Relaxed structures from a DFT study of interstitial Na at the coherent twin boundary on (111) in BN (F-43m)

They can include metastable forms and reference structures, such as a clean host or a free molecule. Learned potentials proposed many of the starting structures, and made any amorphous part.

A guest at one site (B192N192Na, charge +1), relaxed in r2SCAN:
385
Lattice="7.6573 -4.4209 0 0 8.8419 0 0 0 33.382" pbc="T T T"
N 3.83 -2.212 1.532
N 6.374 -2.206 1.521
N 2.553 -0.012 1.521
N 5.096 0.004 1.524
N 7.65 0.003 1.521
N 1.278 2.209 1.533
N 3.839 2.215 1.521
N 6.383 2.209 1.532
N 2.563 4.424 1.521
N 5.117 4.425 1.524
N 1.278 6.618 1.524
N 0.003 8.83 1.521
B 7.643 -2.958 2.02
B 5.105 -2.944 2.045
B 3.827 -0.743 2.045
B 6.362 -0.727 2.015
B 2.57 1.463 2.02
B 5.109 1.477 2.045
B 7.654 1.471 2.045
B 1.278 3.701 2.02
B 3.851 3.694 2.015
B 6.386 3.678 2.045
B 2.559 5.892 2.045
B 1.278 8.08 2.015
N 7.593 -2.987 3.569
N 5.102 -2.939 3.628
N 3.824 -0.747 3.628
N 6.314 -0.699 3.599
N 2.62 1.434 3.569
N 5.111 1.482 3.628
N 7.648 1.471 3.628
N 3.899 3.722 3.599
N 6.389 3.674 3.628
N 1.278 3.759 3.569
N 2.565 5.892 3.628
N 1.278 8.024 3.599
B 7.485 -1.375 4.073
B 1.278 0.534 4.073
B 3.853 0.722 4.149
B 2.728 3.046 4.073
B 6.36 5.143 4.149
B 1.278 5.183 4.149
B 5.074 -1.476 4.157
B 6.367 0.765 4.157
B 5.14 2.945 4.157
B 7.641 2.918 4.157
B 3.846 5.185 4.157
B 2.572 7.339 4.157
Na 1.278 2.209 4.693
N 6.386 -3.684 5.726
N 5.093 -1.471 5.726
N 3.827 0.737 5.726
N 6.373 0.745 5.726
N 5.12 2.95 5.726
N 7.655 2.932 5.726
N 1.278 5.152 5.726
N 3.841 5.166 5.726
N 2.558 7.353 5.726
N 7.586 -1.433 5.789
N 1.278 0.651 5.789
N 2.627 2.988 5.789
B 3.83 -2.212 6.259
B 6.353 -2.208 6.276
B 2.566 -0.029 6.276
B 5.101 0.002 6.258
B 7.641 0.023 6.276
B 3.86 2.212 6.276
B 6.383 2.209 6.259
B 2.572 4.444 6.276
B 5.112 4.423 6.258
B 7.647 4.392 6.276
B 1.278 6.623 6.258
B 1.278 2.209 6.478
N 3.83 -2.212 7.819
N 6.374 -2.216 7.831
N 2.562 -0.007 7.831
N 5.108 -0.002 7.818
N 3.839 2.205 7.831
N 6.383 2.209 7.819
N 0.001 4.429 7.831
N 2.555 4.429 7.831
N 5.105 4.419 7.818
N 7.651 4.414 7.831
N 1.278 6.631 7.818
N 1.278 2.209 7.907
B 7.634 -2.963 8.386
B 3.836 -0.742 8.359
B 6.379 -0.736 8.36
B 2.579 1.458 8.386
B 5.113 1.47 8.359
B 1.278 3.711 8.386
B 3.834 3.685 8.36
B 6.377 3.679 8.359
B 0.001 5.9 8.359
B 2.555 5.9 8.359
B 5.1 5.891 8.359
B 1.278 8.1 8.36
N 7.652 -2.953 9.934
N 1.278 -0.738 9.923
N 3.833 -0.74 9.923
N 6.383 -0.738 9.923
N 2.561 1.468 9.934
N 5.11 1.471 9.923
N 1.278 3.69 9.934
N 3.83 3.683 9.923
N 6.38 3.681 9.923
N 0.002 5.897 9.923
N 2.554 5.897 9.923
N 5.104 5.891 9.923
B 3.83 -2.212 10.455
B 6.378 -2.212 10.458
B 2.557 -0.006 10.458
B 5.107 -0.002 10.455
B 7.656 0.003 10.458
B 1.278 2.209 10.461
B 3.836 2.209 10.458
B 6.383 2.209 10.455
B 2.557 4.424 10.458
B 5.106 4.419 10.455
B 7.657 4.415 10.458
B 1.278 6.631 10.455
N 3.83 -2.212 12.005
N 6.381 -2.211 12.006
N 2.555 -0.003 12.006
N 5.107 -0.001 12.005
N 1.278 2.209 12.006
N 3.832 2.209 12.006
N 6.383 2.209 12.005
N 0 4.421 12.006
N 2.555 4.421 12.006
N 5.107 4.419 12.005
N 1.278 6.63 12.005
N 0.001 8.839 12.006
B 5.106 -1.475 12.532
B 1.278 0.734 12.532
B 3.831 0.735 12.532
B 6.382 0.736 12.532
B 0 2.947 12.532
B 2.555 2.947 12.532
B 5.108 2.946 12.532
B 1.278 5.157 12.532
B 3.831 5.157 12.532
B 6.382 5.156 12.532
B 0.002 7.366 12.532
B 2.554 7.366 12.532
N 6.383 -3.686 14.083
N 2.554 -1.475 14.083
N 5.106 -1.475 14.083
N 1.278 0.735 14.083
N 3.83 0.735 14.083
N 6.382 0.736 14.083
N 0.002 2.946 14.083
N 2.554 2.946 14.083
N 5.107 2.946 14.083
N 1.278 5.156 14.083
N 3.831 5.156 14.084
N 0.002 7.366 14.084
B 5.107 -2.949 14.608
B 1.278 -0.739 14.608
B 3.83 -0.738 14.608
B 6.382 -0.738 14.608
B 0.002 1.472 14.607
B 2.554 1.472 14.607
B 5.107 1.472 14.608
B 1.278 3.683 14.607
B 3.831 3.683 14.608
B 6.383 3.683 14.608
B 0.002 5.893 14.608
B 2.554 5.893 14.608
N 5.107 -2.949 16.162
N 1.278 -0.738 16.161
N 3.83 -0.738 16.162
N 6.383 -0.738 16.161
N 0.002 1.472 16.161
N 2.554 1.472 16.161
N 5.107 1.472 16.162
N 1.278 3.683 16.161
N 3.83 3.683 16.161
N 6.383 3.683 16.162
N 0.002 5.893 16.162
N 2.554 5.893 16.162
B 3.83 -2.212 16.684
B 6.383 -2.212 16.684
B 0.002 -0.001 16.684
B 2.554 -0.001 16.684
B 5.107 -0.001 16.684
B 1.278 2.209 16.684
B 3.83 2.209 16.684
B 6.383 2.209 16.684
B 0.002 4.419 16.684
B 2.554 4.419 16.684
B 5.107 4.42 16.684
B 1.278 6.63 16.684
N 3.83 -2.212 18.24
N 6.383 -2.212 18.24
N 0.002 -0.001 18.24
N 2.554 -0.001 18.24
N 5.107 -0.001 18.24
N 1.278 2.209 18.24
N 3.83 2.209 18.24
N 6.383 2.209 18.24
N 0.002 4.419 18.24
N 2.554 4.419 18.24
N 5.107 4.419 18.24
N 1.278 6.63 18.24
B 6.383 -3.686 18.761
B 2.554 -1.475 18.761
B 5.107 -1.475 18.761
B 1.278 0.735 18.761
B 3.83 0.735 18.761
B 6.383 0.735 18.761
B 0.002 2.946 18.761
B 2.554 2.946 18.761
B 5.107 2.946 18.761
B 1.278 5.156 18.761
B 3.83 5.156 18.761
B 0.002 7.367 18.761
N 6.383 -3.686 20.319
N 2.554 -1.475 20.319
N 5.107 -1.475 20.319
N 1.278 0.735 20.319
N 3.83 0.735 20.319
N 6.383 0.735 20.319
N 0.002 2.946 20.319
N 2.554 2.946 20.319
N 5.107 2.946 20.319
N 1.278 5.156 20.319
N 3.83 5.156 20.319
N 0.002 7.367 20.319
B 5.107 -2.949 20.838
B 1.278 -0.738 20.838
B 3.83 -0.738 20.838
B 6.383 -0.738 20.838
B 0.002 1.472 20.838
B 2.554 1.472 20.838
B 5.107 1.472 20.838
B 1.278 3.683 20.838
B 3.83 3.683 20.838
B 6.383 3.683 20.838
B 0.002 5.893 20.838
B 2.554 5.893 20.838
N 5.107 -2.949 22.399
N 1.278 -0.738 22.399
N 3.83 -0.738 22.399
N 6.383 -0.738 22.399
N 0.002 1.472 22.399
N 2.554 1.472 22.399
N 5.107 1.472 22.399
N 1.278 3.683 22.399
N 3.83 3.683 22.399
N 6.383 3.683 22.399
N 0.002 5.893 22.399
N 2.554 5.893 22.399
B 3.83 -2.212 22.916
B 6.383 -2.212 22.916
B 0.002 -0.001 22.916
B 2.554 -0.001 22.916
B 5.107 -0.001 22.916
B 1.278 2.209 22.916
B 3.83 2.209 22.916
B 6.383 2.209 22.916
B 0.002 4.419 22.916
B 2.554 4.419 22.916
B 5.107 4.419 22.916
B 1.278 6.63 22.916
N 3.83 -2.212 24.478
N 6.383 -2.212 24.478
N 0.002 -0.001 24.478
N 2.554 -0.001 24.478
N 5.107 -0.001 24.478
N 1.278 2.209 24.478
N 3.83 2.209 24.478
N 6.383 2.209 24.478
N 0.002 4.419 24.478
N 2.554 4.419 24.478
N 5.107 4.419 24.478
N 1.278 6.63 24.478
B 6.383 -3.686 24.998
B 2.554 -1.475 24.998
B 5.107 -1.475 24.998
B 1.278 0.735 24.998
B 3.83 0.735 24.998
B 6.383 0.735 24.998
B 0.002 2.946 24.998
B 2.554 2.946 24.998
B 5.107 2.946 24.998
B 1.278 5.156 24.998
B 3.83 5.156 24.998
B 0.002 7.367 24.998
N 6.383 -3.686 26.576
N 2.554 -1.475 26.576
N 5.107 -1.475 26.576
N 1.278 0.735 26.576
N 3.83 0.735 26.576
N 6.383 0.735 26.576
N 0.002 2.946 26.576
N 2.554 2.946 26.576
N 5.107 2.946 26.576
N 1.278 5.156 26.576
N 3.83 5.156 26.576
N 0.002 7.367 26.576
B 3.83 -2.212 27.092
B 6.383 -2.212 27.092
B 0.002 -0.001 27.092
B 2.554 -0.001 27.092
B 5.107 -0.001 27.092
B 1.278 2.209 27.092
B 3.83 2.209 27.092
B 6.383 2.209 27.092
B 0.002 4.419 27.092
B 2.554 4.419 27.092
B 5.107 4.419 27.092
B 1.278 6.63 27.092
N 3.83 -2.212 28.659
N 6.383 -2.212 28.659
N 0.002 -0.001 28.659
N 2.554 -0.001 28.659
N 5.107 -0.001 28.659
N 1.278 2.209 28.658
N 3.83 2.209 28.659
N 6.383 2.209 28.659
N 0.002 4.419 28.659
N 2.554 4.419 28.659
N 5.107 4.419 28.659
N 1.278 6.63 28.659
B 5.107 -2.949 29.171
B 1.278 -0.738 29.171
B 3.83 -0.738 29.171
B 6.383 -0.738 29.171
B 0.002 1.472 29.171
B 2.554 1.472 29.171
B 5.106 1.472 29.171
B 1.278 3.682 29.171
B 3.83 3.683 29.171
B 6.383 3.683 29.171
B 0.002 5.893 29.171
B 2.554 5.893 29.171
N 5.107 -2.948 30.74
N 3.83 -0.738 30.74
N 6.382 -0.738 30.741
N 0.002 1.472 30.741
N 2.554 1.472 30.741
N 5.106 1.473 30.74
N 1.278 3.682 30.741
N 3.831 3.683 30.741
N 6.383 3.683 30.74
N 0.002 5.892 30.74
N 2.554 5.892 30.74
N 1.278 8.103 30.741
B 6.384 -3.685 31.25
B 5.106 -1.474 31.251
B 1.278 0.735 31.252
B 3.829 0.736 31.25
B 6.382 0.736 31.251
B 0.002 2.946 31.252
B 2.554 2.946 31.252
B 5.108 2.946 31.251
B 1.278 5.155 31.25
B 3.832 5.157 31.251
B 0.002 7.365 31.251
B 2.554 7.365 31.251
N 6.385 -3.685 32.822
N 5.104 -1.473 32.823
N 1.278 0.734 32.825
N 3.829 0.736 32.822
N 6.38 0.737 32.823
N 0.001 2.946 32.825
N 2.555 2.946 32.825
N 5.109 2.948 32.823
N 1.278 5.154 32.822
N 3.833 5.158 32.823
N 0.002 7.364 32.823
N 2.554 7.364 32.823
B 3.83 -2.212 33.335
B 6.379 -2.21 33.33
B 2.554 -0.006 33.33
B 5.101 0.002 33.331
B 7.655 0 33.33
B 1.278 2.209 33.336
B 3.834 2.211 33.33
B 6.383 2.209 33.335
B 2.558 4.421 33.33
B 5.112 4.423 33.331
B 1.278 6.623 33.331
B 0.002 8.836 33.33

A guest at one site (B192N192Na, charge +1), relaxed in r2SCAN:
385
Lattice="7.6573 -4.4209 0 0 8.8419 0 0 0 33.382" pbc="T T T"
N 6.379 -2.209 1.523
N 0.002 0.001 1.521
N 2.553 -0.002 1.524
N 5.103 0.001 1.521
N 7.655 0.001 1.523
N 1.276 2.21 1.524
N 3.83 2.21 1.524
N 6.384 2.212 1.523
N 2.553 4.418 1.521
N 5.108 4.422 1.523
N 1.277 6.628 1.523
N 3.829 6.628 1.523
B 5.105 -2.948 2.035
B 7.654 -2.945 2.03
B 3.829 -0.742 2.03
B 6.376 -0.734 2.03
B 2.553 1.473 2.036
B 5.109 1.475 2.03
B 1.273 3.685 2.03
B 3.833 3.685 2.03
B 6.387 3.687 2.03
B 0 5.894 2.035
B 2.553 5.888 2.03
B 1.277 8.1 2.03
N 5.105 -2.948 3.613
N 7.649 -2.942 3.602
N 3.828 -0.748 3.602
N 6.371 -0.731 3.605
N 2.553 1.473 3.614
N 5.113 1.479 3.602
N 1.267 3.688 3.602
N 3.838 3.688 3.602
N 6.391 3.689 3.605
N 0 5.894 3.613
N 2.553 5.882 3.605
N 1.277 8.094 3.602
B 6.379 -3.68 4.126
B 5.102 -1.478 4.126
B 7.637 -1.462 4.096
B 1.261 0.727 4.102
B 3.844 0.727 4.102
B 6.383 0.741 4.126
B 2.553 2.965 4.102
B 5.125 2.959 4.096
B 1.271 5.156 4.126
B 3.834 5.156 4.126
B 2.553 7.344 4.096
B 0.004 7.364 4.126
N 6.377 -3.675 5.71
N 5.099 -1.483 5.71
N 7.589 -1.435 5.68
N 1.212 0.699 5.651
N 3.894 0.699 5.651
N 6.385 0.746 5.71
N 2.553 3.022 5.651
N 5.174 2.986 5.68
N 1.266 5.156 5.71
N 3.839 5.156 5.71
N 2.553 7.288 5.68
N 0.007 7.359 5.71
B 6.348 -2.212 6.239
B 2.553 -0.201 6.153
B 5.127 -0.013 6.23
B 7.642 0.029 6.239
B 6.414 2.209 6.239
B 1.103 2.31 6.153
B 4.002 2.31 6.153
B 2.553 4.446 6.23
B 5.121 4.449 6.239
B 7.635 4.408 6.23
B 1.259 6.603 6.239
B 3.846 6.603 6.239
Na 2.553 1.473 6.78
N 6.366 -2.206 7.807
N 0.005 0.002 7.807
N 5.1 0.002 7.807
N 7.646 0.01 7.807
N 6.396 2.215 7.807
N 2.553 4.415 7.807
N 5.116 4.431 7.807
N 1.273 6.616 7.807
N 3.832 6.616 7.807
N 2.553 -0.087 7.868
N 1.201 2.253 7.868
N 3.904 2.253 7.868
B 5.105 -2.948 8.343
B 6.374 -0.733 8.342
B 6.389 3.688 8.342
B 0 5.894 8.343
B 2.553 5.885 8.342
B 7.627 -2.942 8.361
B 3.839 -0.767 8.361
B 5.135 1.479 8.361
B 1.256 3.707 8.361
B 3.849 3.707 8.361
B 1.267 8.075 8.361
B 2.553 1.473 8.57
N 5.105 -2.948 9.916
N 7.65 -2.949 9.93
N 3.834 -0.743 9.93
N 6.381 -0.737 9.916
N 5.113 1.472 9.93
N 1.274 3.691 9.93
N 3.831 3.691 9.93
N 6.382 3.684 9.916
N 0 5.894 9.916
N 2.553 5.893 9.916
N 1.271 8.099 9.93
N 2.553 1.473 10.005
B 6.375 -2.209 10.454
B 2.553 -0.028 10.483
B 5.11 -0.003 10.457
B 7.653 0.004 10.454
B 1.252 2.224 10.483
B 3.853 2.224 10.483
B 6.387 2.211 10.454
B 2.553 4.426 10.457
B 5.109 4.425 10.454
B 7.653 4.418 10.457
B 1.275 6.625 10.454
B 3.83 6.625 10.454
N 6.378 -2.209 12.006
N 2.553 -0.009 12.018
N 5.106 -0.001 12.007
N 7.655 0.001 12.006
N 1.269 2.214 12.018
N 3.836 2.214 12.018
N 6.384 2.212 12.006
N 2.553 4.421 12.007
N 5.108 4.422 12.006
N 1.277 6.628 12.006
N 3.829 6.628 12.006
N -0.001 8.841 12.007
B 6.381 -3.683 12.534
B 5.104 -1.475 12.534
B 7.651 -1.471 12.54
B 1.273 0.734 12.54
B 3.833 0.734 12.54
B 6.382 0.738 12.534
B 2.553 2.951 12.54
B 5.111 2.95 12.54
B 1.275 5.157 12.534
B 3.83 5.157 12.534
B 0.001 7.367 12.534
B 2.553 7.36 12.54
N 6.382 -3.684 14.086
N 5.104 -1.474 14.086
N 7.655 -1.473 14.088
N 1.276 0.736 14.087
N 3.829 0.736 14.087
N 6.381 0.737 14.086
N 2.553 2.947 14.087
N 5.108 2.948 14.088
N 1.276 5.157 14.086
N 3.829 5.157 14.086
N 0.001 7.367 14.086
N 2.553 7.365 14.088
B 5.105 -2.948 14.612
B 7.656 -2.947 14.613
B 3.829 -0.739 14.613
B 6.38 -0.737 14.613
B 2.553 1.473 14.613
B 5.106 1.474 14.613
B 1.275 3.684 14.613
B 3.83 3.684 14.613
B 6.383 3.684 14.613
B 0 5.894 14.612
B 2.553 5.892 14.613
B 1.276 8.103 14.613
N 5.105 -2.948 16.164
N 1.276 -0.738 16.164
N 3.829 -0.738 16.164
N 6.381 -0.737 16.164
N 0 1.473 16.164
N 2.553 1.473 16.164
N 5.105 1.473 16.164
N 1.276 3.684 16.164
N 3.829 3.684 16.164
N 6.382 3.684 16.164
N 0 5.894 16.164
N 2.553 5.893 16.164
B 3.829 -2.211 16.689
B 6.381 -2.211 16.689
B 0 -0.001 16.689
B 2.553 -0.001 16.689
B 5.105 -0.001 16.689
B 1.276 2.21 16.689
B 3.829 2.21 16.689
B 6.382 2.21 16.689
B 0 4.42 16.689
B 2.553 4.42 16.689
B 5.105 4.42 16.689
B 1.276 6.63 16.689
N 3.829 -2.211 18.242
N 6.381 -2.211 18.242
N 0 -0.001 18.243
N 2.553 -0.001 18.242
N 5.105 -0.001 18.243
N 1.276 2.21 18.242
N 3.829 2.21 18.242
N 6.381 2.21 18.242
N 0 4.42 18.242
N 2.553 4.42 18.243
N 5.105 4.42 18.242
N 1.276 6.631 18.242
B 6.381 -3.685 18.765
B 2.553 -1.474 18.765
B 5.105 -1.474 18.765
B 1.276 0.736 18.765
B 3.829 0.736 18.765
B 6.381 0.736 18.765
B 0 2.947 18.765
B 2.553 2.947 18.765
B 5.105 2.947 18.765
B 1.276 5.157 18.765
B 3.829 5.157 18.765
B 0 7.368 18.765
N 6.381 -3.685 20.321
N 2.553 -1.474 20.321
N 5.105 -1.474 20.321
N 1.276 0.736 20.321
N 3.829 0.736 20.321
N 6.381 0.736 20.321
N 0 2.947 20.321
N 2.553 2.947 20.321
N 5.105 2.947 20.321
N 1.276 5.157 20.321
N 3.829 5.157 20.321
N 0 7.368 20.321
B 5.105 -2.948 20.842
B 1.276 -0.737 20.842
B 3.829 -0.737 20.842
B 6.381 -0.737 20.842
B 0 1.473 20.842
B 2.553 1.473 20.842
B 5.105 1.473 20.842
B 1.276 3.683 20.842
B 3.829 3.683 20.842
B 6.381 3.683 20.842
B 0 5.894 20.842
B 2.553 5.894 20.842
N 5.105 -2.948 22.4
N 1.276 -0.737 22.4
N 3.829 -0.737 22.4
N 6.381 -0.737 22.4
N 0 1.473 22.4
N 2.553 1.473 22.4
N 5.105 1.473 22.4
N 1.276 3.683 22.4
N 3.829 3.683 22.4
N 6.381 3.683 22.4
N 0 5.894 22.4
N 2.553 5.894 22.4
B 3.829 -2.211 22.919
B 6.381 -2.211 22.919
B 0 -0.001 22.919
B 2.553 -0.001 22.919
B 5.105 -0.001 22.919
B 1.276 2.21 22.919
B 3.829 2.21 22.919
B 6.381 2.21 22.919
B 0 4.42 22.919
B 2.553 4.42 22.919
B 5.105 4.42 22.919
B 1.276 6.631 22.919
N 3.829 -2.211 24.479
N 6.381 -2.211 24.479
N 0 -0.001 24.479
N 2.553 -0.001 24.479
N 5.105 -0.001 24.479
N 1.276 2.21 24.479
N 3.829 2.21 24.479
N 6.381 2.21 24.479
N 0 4.42 24.479
N 2.553 4.42 24.479
N 5.105 4.42 24.479
N 1.276 6.631 24.479
B 6.381 -3.685 25.001
B 2.553 -1.474 25.001
B 5.105 -1.474 25.001
B 1.276 0.736 25.001
B 3.829 0.736 25.001
B 6.381 0.736 25.001
B 0 2.947 25.001
B 2.553 2.947 25.001
B 5.105 2.947 25.001
B 1.276 5.157 25.001
B 3.829 5.157 25.001
B 0 7.368 25.001
N 6.381 -3.685 26.576
N 2.553 -1.474 26.576
N 5.105 -1.474 26.576
N 1.276 0.736 26.576
N 3.829 0.736 26.576
N 6.381 0.736 26.576
N 0 2.947 26.576
N 2.553 2.947 26.576
N 5.105 2.947 26.576
N 1.276 5.157 26.576
N 3.829 5.157 26.576
N 0 7.368 26.576
B 3.829 -2.211 27.095
B 6.381 -2.211 27.095
B 0 -0.001 27.095
B 2.553 -0.001 27.095
B 5.105 -0.001 27.095
B 1.276 2.21 27.095
B 3.829 2.21 27.095
B 6.381 2.21 27.095
B 0 4.42 27.095
B 2.553 4.42 27.095
B 5.105 4.42 27.095
B 1.276 6.631 27.095
N 3.829 -2.211 28.659
N 6.381 -2.211 28.659
N 0 -0.001 28.659
N 2.553 -0.001 28.659
N 5.105 -0.001 28.659
N 1.276 2.21 28.659
N 3.829 2.21 28.659
N 6.381 2.21 28.659
N 0 4.42 28.659
N 2.553 4.42 28.659
N 5.105 4.42 28.659
N 1.276 6.631 28.659
B 5.105 -2.948 29.173
B 1.276 -0.737 29.173
B 3.829 -0.737 29.173
B 6.381 -0.737 29.173
B 0 1.473 29.173
B 2.553 1.473 29.173
B 5.105 1.473 29.173
B 1.276 3.684 29.173
B 3.829 3.683 29.173
B 6.381 3.684 29.173
B 0 5.894 29.173
B 2.553 5.894 29.173
N 5.105 -2.948 30.74
N 1.277 -0.737 30.74
N 3.829 -0.737 30.74
N 6.381 -0.737 30.74
N 0 1.473 30.74
N 2.553 1.473 30.74
N 5.105 1.473 30.74
N 1.276 3.683 30.74
N 3.829 3.683 30.74
N 6.381 3.684 30.74
N 0 5.894 30.74
N 2.553 5.894 30.74
B 6.381 -3.684 31.252
B 2.553 -1.474 31.253
B 5.105 -1.474 31.252
B 1.277 0.736 31.252
B 3.829 0.736 31.252
B 6.381 0.736 31.252
B 0 2.947 31.253
B 2.553 2.946 31.252
B 5.105 2.947 31.253
B 1.276 5.157 31.252
B 3.829 5.157 31.252
B 0 7.368 31.252
N 6.382 -3.684 32.822
N 2.553 -1.475 32.823
N 5.104 -1.474 32.822
N 1.277 0.737 32.822
N 3.828 0.737 32.822
N 6.381 0.737 32.822
N 0 2.947 32.823
N 2.553 2.946 32.822
N 5.105 2.947 32.823
N 1.276 5.157 32.822
N 3.829 5.157 32.822
N 0.001 7.368 32.822
B 6.38 -2.21 33.332
B 0.001 0 33.332
B 2.553 -0.001 33.333
B 5.104 0 33.332
B 7.656 0 33.332
B 1.276 2.21 33.333
B 3.829 2.21 33.333
B 6.382 2.211 33.332
B 2.553 4.419 33.332
B 5.106 4.421 33.332
B 1.276 6.63 33.332
B 3.829 6.63 33.332
